Relaxed structures from a DFT study of one Mn atom on free-standing pristine monolayer 1H-NbS2

They can include metastable forms and reference structures, such as a clean host or a free molecule. Learned potentials proposed many of the starting structures, and made any amorphous part.

A slab (MnNb16S32, net moment 2 μB), relaxed in rev-vdW-DF2:
49
Lattice="13.3287 0 0 -6.6643 11.543 0 0 0 17" pbc="T T F"
S 6.662 3.847 6.498
S 4.993 0.951 6.551
S 8.322 0.953 6.557
S -0.005 3.833 6.608
S 3.319 3.853 6.561
S 9.999 3.858 6.558
S -1.673 6.738 6.586
S 1.663 6.735 6.585
S 4.985 6.74 6.559
S 8.337 6.742 6.55
S -3.347 9.627 6.602
S -0.008 9.622 6.589
S 3.341 9.629 6.608
S 1.654 0.958 6.675
S 11.671 0.957 6.675
S 6.661 9.63 6.677
Nb 3.398 1.951 8.134
Nb 6.653 1.974 8.102
Nb 9.935 1.956 8.128
Nb -1.678 4.793 8.146
Nb 1.676 4.792 8.148
Nb 5.044 4.784 8.102
Nb 8.278 4.793 8.1
Nb 6.67 7.619 8.133
Nb -3.358 7.695 8.147
Nb 0.005 7.689 8.144
Nb 3.353 7.693 8.148
Nb -1.682 10.604 8.148
Nb 1.675 10.601 8.148
Nb 0 1.951 8.217
Nb -4.966 10.564 8.212
Nb 4.973 10.568 8.216
S 5.038 0.977 9.701
S 8.284 0.98 9.691
S 6.663 3.847 9.705
S -0.005 3.886 9.742
S 3.363 3.876 9.692
S 9.957 3.877 9.688
S -1.673 6.736 9.703
S 1.664 6.734 9.706
S 4.988 6.691 9.694
S 8.337 6.69 9.7
S -3.302 9.6 9.746
S -0.007 9.621 9.702
S 3.296 9.602 9.742
S 1.805 1.042 9.797
S 11.518 1.045 9.796
S 6.664 9.457 9.794
Mn 13.324 0 10.502

A slab (MnNb16S32, net moment 3 μB), relaxed in rev-vdW-DF2:
49
Lattice="13.3287 0 0 -6.6643 11.543 0 0 0 17" pbc="T T F"
S 5.005 0.967 6.311
S 11.651 0.969 6.309
S 0.001 3.848 6.331
S 6.671 3.843 6.338
S 3.326 3.851 6.342
S -1.672 6.738 6.344
S 1.666 6.734 6.305
S 4.993 6.736 6.342
S 8.329 6.725 6.31
S -0.007 9.622 6.344
S 3.333 9.618 6.331
S 1.66 0.992 6.376
S 8.323 0.977 6.351
S 9.979 3.847 6.351
S -3.313 9.608 6.364
S 6.634 9.609 6.377
Nb -0.068 1.928 7.898
Nb 3.397 1.92 7.897
Nb 6.639 1.925 7.909
Nb 10.021 1.909 7.91
Nb -1.666 4.79 7.896
Nb 1.658 4.829 7.892
Nb 5.02 4.797 7.897
Nb 8.317 4.831 7.909
Nb 6.701 7.64 7.897
Nb -3.368 7.653 7.897
Nb 0.032 7.677 7.892
Nb 3.312 7.692 7.892
Nb -4.993 10.578 7.857
Nb -1.647 10.633 7.897
Nb 1.684 10.591 7.896
Nb 4.961 10.638 7.898
S -1.669 6.734 9.448
S -0.002 9.622 9.448
S 1.662 1.004 9.481
S 5.005 0.967 9.502
S 8.323 0.972 9.462
S 11.653 0.967 9.504
S 6.667 3.846 9.476
S 9.984 3.848 9.462
S -0.001 3.851 9.463
S 3.328 3.853 9.452
S 1.666 6.734 9.482
S 4.992 6.734 9.452
S 8.33 6.725 9.502
S -3.298 9.599 9.49
S 3.329 9.619 9.463
S 6.626 9.601 9.481
Mn -5.005 10.584 10.695

A slab (MnNb16S32, net moment 2 μB), relaxed in rev-vdW-DF2:
49
Lattice="13.3287 0 0 -6.6643 11.543 0 0 0 17" pbc="T T F"
S 9.961 3.868 6.501
S 8.292 0.971 6.553
S 11.622 0.973 6.56
S -0.03 3.877 6.56
S 3.294 3.853 6.611
S 6.618 3.874 6.562
S -1.693 6.762 6.553
S 1.626 6.758 6.59
S 4.961 6.755 6.587
S 8.284 6.761 6.562
S -0.048 9.647 6.605
S 3.291 9.642 6.591
S 6.64 9.649 6.611
S 1.641 0.977 6.676
S 4.953 0.978 6.678
S -3.369 9.65 6.678
Nb -0.092 1.977 8.13
Nb 6.699 1.973 8.136
Nb 9.951 1.994 8.103
Nb -1.749 4.814 8.103
Nb 1.62 4.813 8.15
Nb 8.342 4.803 8.104
Nb -3.357 7.641 8.136
Nb 3.305 7.711 8.148
Nb 4.972 10.619 8.15
Nb 3.297 1.971 8.218
Nb 4.975 4.813 8.15
Nb -0.06 7.716 8.151
Nb 6.65 7.713 8.15
Nb -5.056 10.588 8.218
Nb -1.669 10.583 8.214
Nb 1.618 10.623 8.151
S 8.337 0.997 9.704
S 11.583 1 9.692
S -0.073 3.897 9.692
S 3.295 3.906 9.744
S 6.662 3.896 9.695
S 9.963 3.867 9.706
S -1.694 6.71 9.704
S 8.287 6.711 9.695
S 1.626 6.756 9.706
S 4.963 6.754 9.71
S -0.004 9.621 9.749
S 3.292 9.642 9.706
S 6.595 9.622 9.744
S 1.487 1.065 9.799
S 5.104 1.063 9.798
S -3.367 9.476 9.798
Mn 3.296 0.021 10.499

A slab (MnNb16S32, net moment 2 μB), relaxed in rev-vdW-DF2:
49
Lattice="13.3287 0 0 -6.6643 11.543 0 0 0 17" pbc="T T F"
S 1.716 1.154 6.333
S 11.608 1.155 6.329
S -3.183 9.479 6.387
S 3.179 9.485 6.386
S 5.024 1.07 6.513
S 8.297 1.077 6.508
S -0.001 3.884 6.547
S 0.002 9.578 6.464
S 3.388 3.918 6.642
S 9.934 3.92 6.645
S -1.689 6.692 6.567
S 1.683 6.692 6.567
S 6.661 3.933 6.69
S 5.084 6.795 6.794
S 8.239 6.796 6.793
S 6.664 9.634 7.117
Nb -4.668 10.806 7.713
Nb 4.667 10.81 7.712
Nb -0.001 1.916 8.023
Nb -1.603 10.643 7.992
Nb 1.603 10.654 7.99
Nb 3.35 1.928 8.111
Nb 9.978 1.921 8.108
Nb -0.002 7.646 8.086
Nb 6.661 1.919 8.162
Nb -1.64 4.777 8.164
Nb 1.641 4.786 8.166
Nb -3.279 7.688 8.162
Nb 3.282 7.692 8.161
Nb 5.005 4.819 8.29
Nb 8.312 4.82 8.29
Nb 6.663 7.716 8.56
Mn 6.662 10.632 9.302
S -3.303 9.697 9.529
S 3.299 9.7 9.526
S 1.541 0.786 9.637
S 11.78 0.787 9.637
S 0.003 9.631 9.581
S 4.974 0.943 9.663
S 8.349 0.947 9.664
S 0 3.742 9.686
S 3.279 3.79 9.746
S 10.044 3.791 9.743
S -1.63 6.728 9.715
S 1.624 6.729 9.715
S 6.661 3.808 9.813
S 4.826 6.734 9.879
S 8.496 6.733 9.882
S 6.659 9.085 10.671

A slab (MnNb16S32, net moment 2 μB), relaxed in rev-vdW-DF2:
49
Lattice="13.3287 0 0 -6.6643 11.543 0 0 0 17" pbc="T T F"
S -0.004 4.026 6.836
S -3.179 9.53 6.835
S 3.176 9.534 6.836
S 4.978 0.959 6.933
S 8.343 0.963 6.942
S 3.32 3.836 6.939
S 6.666 3.847 6.941
S 10.002 3.835 6.942
S -1.646 6.747 6.897
S 1.643 6.747 6.897
S 5.003 6.751 6.94
S 8.323 6.75 6.933
S -0.003 9.594 6.897
S 1.567 0.903 7.005
S 11.762 0.905 7.005
S 6.665 9.735 7.005
Mn 0 0.001 8.5
Nb 3.318 1.923 8.5
Nb 6.647 1.924 8.5
Nb 10.006 1.918 8.5
Nb 0.001 2.371 8.5
Nb 5.001 4.807 8.5
Nb 8.321 4.824 8.5
Nb -1.723 4.89 8.5
Nb 1.716 4.889 8.5
Nb -3.292 7.605 8.5
Nb 3.289 7.612 8.5
Nb 0 7.694 8.5
Nb 6.661 7.708 8.5
Nb -4.612 10.356 8.5
Nb 4.611 10.36 8.5
Nb -1.568 10.591 8.5
Nb 1.567 10.588 8.5
S 1.567 0.903 9.995
S 11.762 0.905 9.995
S 6.665 9.735 9.995
S 4.978 0.959 10.067
S 8.343 0.963 10.058
S 3.32 3.836 10.061
S 6.666 3.847 10.058
S 10.002 3.835 10.058
S -1.646 6.748 10.103
S 1.643 6.747 10.103
S 5.003 6.75 10.06
S 8.323 6.75 10.067
S -0.003 9.594 10.104
S -0.004 4.026 10.164
S -3.179 9.53 10.165
S 3.176 9.534 10.164

A slab (MnNb16S32, net moment 3 μB), relaxed in rev-vdW-DF2:
49
Lattice="13.3287 0 0 -6.6643 11.543 0 0 0 17" pbc="T T F"
S 1.857 0.915 6.328
S 6.8 9.477 6.33
S -0.043 4.046 6.38
S 3.139 9.557 6.38
S 3.447 3.823 6.506
S 5.077 6.646 6.506
S 1.626 6.756 6.472
S -3.308 9.605 6.534
S 5.088 0.98 6.645
S 8.36 6.646 6.645
S -1.718 6.734 6.566
S -0.027 9.664 6.566
S 6.738 3.805 6.672
S 8.417 1.011 6.796
S 9.997 3.748 6.796
S 11.668 0.959 7.108
Nb 0.354 2.095 7.709
Nb 5.027 10.189 7.711
Nb 1.753 4.813 7.985
Nb 3.371 7.619 7.985
Nb -5.008 10.586 8.015
Nb 3.339 1.948 8.107
Nb -0.045 7.722 8.08
Nb 6.647 7.677 8.107
Nb -1.642 4.849 8.161
Nb 5.007 4.805 8.158
Nb -3.34 7.741 8.158
Nb 1.644 10.539 8.16
Nb -1.71 10.565 8.158
Nb 6.673 1.949 8.289
Nb 8.313 4.79 8.29
Nb 10.015 1.913 8.554
Mn 12.536 0.458 9.307
S 0.084 3.834 9.526
S 3.386 9.553 9.527
S 1.455 0.947 9.631
S 1.673 6.729 9.567
S 6.571 9.81 9.632
S 4.921 0.946 9.736
S 3.31 3.845 9.663
S -1.659 6.769 9.708
S 4.99 6.754 9.663
S 8.306 6.808 9.737
S -0.028 9.595 9.709
S -3.433 9.677 9.683
S 6.625 3.87 9.829
S 8.237 0.821 9.874
S 10.072 3.999 9.875
S 11.192 1.232 10.672

A slab (MnNb16S32, net moment 2 μB), relaxed in rev-vdW-DF2:
49
Lattice="13.3287 0 0 -6.6643 11.543 0 0 0 17" pbc="T T F"
S -0.007 4.186 6.757
S 11.563 0.722 6.873
S 4.97 0.948 6.931
S 8.345 0.951 6.944
S 10.07 3.785 6.949
S 3.337 3.856 6.918
S 5.008 6.68 6.914
S 8.314 6.671 6.912
S -1.687 6.81 6.935
S 1.667 6.843 6.888
S 3.245 9.54 6.912
S 6.636 9.501 6.893
S -3.357 9.604 6.948
S -0.032 9.64 6.923
S 1.591 0.903 6.977
S 6.693 3.815 6.959
Mn -0.303 0.898 8.5
Nb 10.092 1.84 8.499
Nb 6.679 1.881 8.499
Nb 3.355 1.964 8.5
Nb 0.519 2.706 8.5
Nb 4.988 4.802 8.499
Nb 8.393 4.805 8.499
Nb -1.693 4.883 8.499
Nb 1.799 5.046 8.501
Nb -3.383 7.623 8.499
Nb 3.357 7.632 8.499
Nb -0.011 7.736 8.499
Nb 6.647 7.656 8.499
Nb 4.885 10.335 8.499
Nb -5.08 10.455 8.498
Nb -1.686 10.581 8.499
Nb 1.626 10.552 8.499
S 1.592 0.903 10.022
S 6.693 3.815 10.039
S 10.069 3.786 10.049
S -3.357 9.604 10.049
S 11.563 0.722 10.126
S 4.97 0.948 10.067
S 8.344 0.951 10.054
S 3.339 3.856 10.082
S 5.008 6.68 10.084
S 8.314 6.671 10.086
S -1.687 6.81 10.063
S 1.667 6.844 10.111
S 3.246 9.54 10.086
S 6.636 9.501 10.104
S -0.032 9.641 10.075
S -0.008 4.186 10.243

A slab (MnNb16S32, net moment 3 μB), relaxed in rev-vdW-DF2:
49
Lattice="13.3287 0 0 -6.6643 11.543 0 0 0 17" pbc="T T F"
Mn -0.001 0.001 6.501
S 1.806 1.044 7.202
S 11.518 1.046 7.198
S 6.663 9.457 7.202
S -3.301 9.601 7.249
S 5.039 0.978 7.294
S 8.285 0.981 7.308
S 6.665 3.847 7.291
S -0.003 3.887 7.253
S 3.364 3.878 7.305
S 9.958 3.878 7.307
S -1.673 6.737 7.294
S 1.666 6.734 7.289
S 4.988 6.692 7.305
S 8.338 6.69 7.294
S -0.006 9.623 7.294
S 3.297 9.603 7.253
Nb -0.003 1.954 8.781
Nb -1.676 4.792 8.849
Nb 1.675 4.793 8.849
Nb -3.361 7.699 8.847
Nb 3.351 7.696 8.849
Nb -4.966 10.562 8.785
Nb -1.683 10.605 8.847
Nb 1.676 10.599 8.849
Nb 4.971 10.569 8.78
Nb 3.403 1.953 8.863
Nb 6.652 1.975 8.895
Nb 9.939 1.958 8.868
Nb 5.048 4.781 8.895
Nb 8.28 4.795 8.895
Nb 6.675 7.62 8.863
Nb 0.009 7.691 8.851
S 1.654 0.959 10.319
S 11.671 0.957 10.323
S 6.661 9.631 10.319
S 4.994 0.951 10.447
S 8.323 0.954 10.438
S -0.004 3.834 10.39
S 3.32 3.855 10.435
S 10 3.858 10.438
S -1.673 6.739 10.407
S 1.664 6.735 10.412
S 4.986 6.741 10.435
S 8.338 6.743 10.447
S -3.345 9.627 10.394
S -0.008 9.623 10.407
S 3.343 9.63 10.39
S 6.665 3.848 10.499

A slab (MnNb16S32, net moment 3 μB), relaxed in rev-vdW-DF2:
49
Lattice="13.3287 0 0 -6.6643 11.543 0 0 0 17" pbc="T T F"
Mn 4.992 10.585 6.308
S 1.672 0.966 7.5
S 4.991 0.972 7.536
S 8.322 0.967 7.497
S 11.659 1.006 7.52
S 3.334 3.846 7.523
S 6.652 3.848 7.537
S 9.995 3.849 7.535
S -0.003 3.853 7.546
S -1.666 6.733 7.516
S 1.66 6.734 7.546
S 4.998 6.726 7.501
S -0.002 9.619 7.536
S 3.293 9.6 7.521
S 6.699 9.599 7.513
S 8.327 6.733 7.551
S -3.334 9.622 7.551
Nb 0.063 1.92 9.103
Nb 3.308 1.925 9.089
Nb 6.688 1.909 9.089
Nb 9.931 1.928 9.103
Nb -1.673 4.828 9.105
Nb 1.686 4.798 9.102
Nb 4.984 4.828 9.09
Nb 8.332 4.789 9.103
Nb 3.366 7.641 9.104
Nb -3.301 7.677 9.106
Nb -0.019 7.692 9.105
Nb 6.631 7.652 9.105
Nb -4.978 10.631 9.104
Nb -1.648 10.592 9.103
Nb 1.629 10.637 9.103
Nb 5.003 10.579 9.146
S 4.991 0.977 10.648
S 11.656 0.993 10.627
S 6.648 3.847 10.647
S 3.303 9.609 10.626
S 6.683 9.608 10.638
S 1.673 0.968 10.688
S 8.318 0.969 10.69
S 3.338 3.844 10.661
S 9.999 3.848 10.669
S -0.006 3.852 10.658
S -1.666 6.733 10.692
S 1.659 6.736 10.658
S 4.997 6.724 10.688
S 8.327 6.737 10.656
S -3.337 9.62 10.655
S 0 9.617 10.669

A slab (MnNb16S32, net moment 1 μB), relaxed in rev-vdW-DF2:
49
Lattice="13.3287 0 0 -6.6643 11.543 0 0 0 17" pbc="T T F"
S 11.766 1.373 6.405
S 3.051 9.364 6.405
S 8.282 1.016 6.614
S 9.988 3.96 6.728
S -0.079 9.61 6.729
S 4.959 0.98 6.835
S 0.063 3.922 6.824
S 3.362 3.857 6.845
S 6.652 3.914 6.836
S 1.656 6.683 6.824
S -1.66 6.757 6.847
S 1.698 0.85 6.934
S 5.134 6.802 6.934
S 8.302 6.817 6.993
S -3.396 9.642 6.993
S 6.543 9.716 7.412
Nb 4.407 10.949 7.388
Nb 9.908 1.985 8.201
Nb 1.592 10.667 8.201
Nb 6.714 1.923 8.319
Nb 0.06 1.97 8.323
Nb 3.345 7.66 8.324
Nb 3.353 1.964 8.43
Nb -1.668 4.805 8.378
Nb 1.722 4.805 8.429
Nb 4.996 4.81 8.431
Nb 8.395 4.767 8.396
Nb 0.027 7.74 8.378
Nb -1.575 10.586 8.395
Nb -3.248 7.674 8.495
Nb 6.73 7.651 8.727
Nb -4.904 10.587 8.727
Mn 5.61 10.255 9.511
S 11.639 0.869 9.609
S 3.425 9.726 9.609
S 8.361 0.971 9.84
S 5.046 0.995 9.929
S 0.012 3.842 9.939
S 6.683 3.83 9.929
S 10.051 3.762 9.923
S 1.699 6.767 9.941
S 0.124 9.655 9.922
S 3.363 3.856 10.017
S -1.546 6.691 9.983
S 1.662 1.063 10.057
S 8.487 6.594 10.075
S 4.931 6.726 10.057
S -3.111 9.593 10.075
S 7.225 9.322 10.595

A slab (MnNb16S32), relaxed in rev-vdW-DF2:
49
Lattice="13.3287 0 0 -6.6643 11.543 0 0 0 17" pbc="T T F"
S 6.096 9.326 6.407
S 11.656 1.063 6.942
S 4.841 6.595 6.926
S 8.389 6.725 6.944
S 3.106 9.598 6.928
S 9.956 3.857 6.978
S 1.539 6.698 7.022
S 8.279 0.998 7.067
S -0.02 3.845 7.057
S 3.275 3.766 7.073
S 6.647 3.829 7.065
S -1.706 6.771 7.061
S -0.124 9.656 7.073
S 4.964 0.968 7.154
S 1.678 0.864 7.39
S -3.429 9.724 7.392
Mn -5.613 10.248 7.486
Nb 6.6 7.65 8.279
Nb 4.908 10.588 8.274
Nb 3.257 7.682 8.504
Nb 9.974 1.974 8.57
Nb -1.737 4.804 8.569
Nb 1.668 4.802 8.615
Nb 4.948 4.765 8.598
Nb 8.332 4.816 8.573
Nb -0.037 7.747 8.623
Nb 1.568 10.6 8.601
Nb 6.611 1.925 8.676
Nb -0.067 1.973 8.673
Nb -3.345 7.654 8.682
Nb 3.414 1.987 8.79
Nb -1.594 10.664 8.794
S 6.787 9.718 9.591
Nb -4.406 10.951 9.614
S 5.02 6.812 10.009
S 3.388 9.645 10.006
S 11.626 0.853 10.066
S 1.652 6.757 10.143
S 8.189 6.801 10.074
S 8.364 0.984 10.164
S -0.068 3.926 10.169
S 6.673 3.911 10.165
S 9.961 3.856 10.16
S -1.66 6.678 10.179
S 3.337 3.962 10.26
S 0.076 9.614 10.272
S 5.039 1.015 10.378
S 1.558 1.377 10.589
S -3.057 9.358 10.593

A slab (MnNb16S32), relaxed in rev-vdW-DF2:
49
Lattice="13.3287 0 0 -6.6643 11.543 0 0 0 17" pbc="T T F"
S 11.11 0.63 6.408
S 8.121 0.903 6.928
S 10.008 3.911 6.942
S 3.192 9.442 6.925
S 6.741 9.572 6.943
S 8.309 6.704 6.977
S -0.11 9.545 7.023
S 4.892 0.96 7.074
S 6.63 3.846 7.066
S 1.626 6.614 7.075
S -1.668 6.692 7.059
S 4.998 6.676 7.063
S -3.354 9.619 7.059
S 3.316 3.816 7.155
S 1.588 1.029 7.391
S 0.03 3.711 7.391
Mn -0.595 1.551 7.484
Nb 9.923 1.893 8.274
Nb 4.953 10.495 8.277
Nb 1.609 10.529 8.504
Nb 6.585 1.906 8.601
Nb 8.325 4.821 8.569
Nb 0.019 7.65 8.617
Nb 3.301 7.612 8.597
Nb -3.386 7.652 8.568
Nb 6.682 7.662 8.571
Nb -1.687 10.593 8.623
Nb -1.715 4.82 8.674
Nb 4.964 4.773 8.675
Nb -4.992 10.503 8.681
Nb 3.422 1.969 8.795
Nb 1.766 4.835 8.791
S 11.802 1.021 9.588
Nb 0.608 2.255 9.613
S 8.404 0.949 10.006
S 3.372 9.66 10.008
S 9.978 3.7 10.066
S 0.004 9.605 10.144
S 6.541 9.648 10.072
S 6.716 3.831 10.165
S 8.313 6.704 10.159
S -1.717 6.773 10.169
S 5.025 6.759 10.165
S -3.309 9.526 10.179
S 5.093 0.918 10.272
S 1.689 6.811 10.26
S 3.392 3.863 10.378
S 1.96 0.663 10.592
S -0.09 4.225 10.59
